Relaxed structures from a DFT study of gaseous ScOF; name: fluorooxoscandium

They can include metastable forms and fragments. An ion may have rearranged or come apart. Learned potentials proposed many of the starting structures.

The neutral form of ScOF (1 F, 1 O and 1 Sc atoms, singlet), relaxed in ωB97X-D3(BJ):
3
pbc="F F F"
Sc -0.389 0.263 -0.317
O -0.71 -1.373 -0.201
F 1.1 1.11 0.518

The cation of ScOF (1 F, 1 O and 1 Sc atoms, charge +1, doublet), relaxed in ωB97X-D3(BJ):
3
pbc="F F F"
Sc -0.416 0.395 -0.357
O -0.607 -1.426 -0.078
F 1.022 1.03 0.436

The anion of ScOF (1 F, 1 O and 1 Sc atoms, charge -1, doublet), relaxed in ωB97X-D3(BJ):
3
pbc="F F F"
Sc -0.424 0.296 -0.355
O -0.694 -1.386 -0.178
F 1.118 1.091 0.533
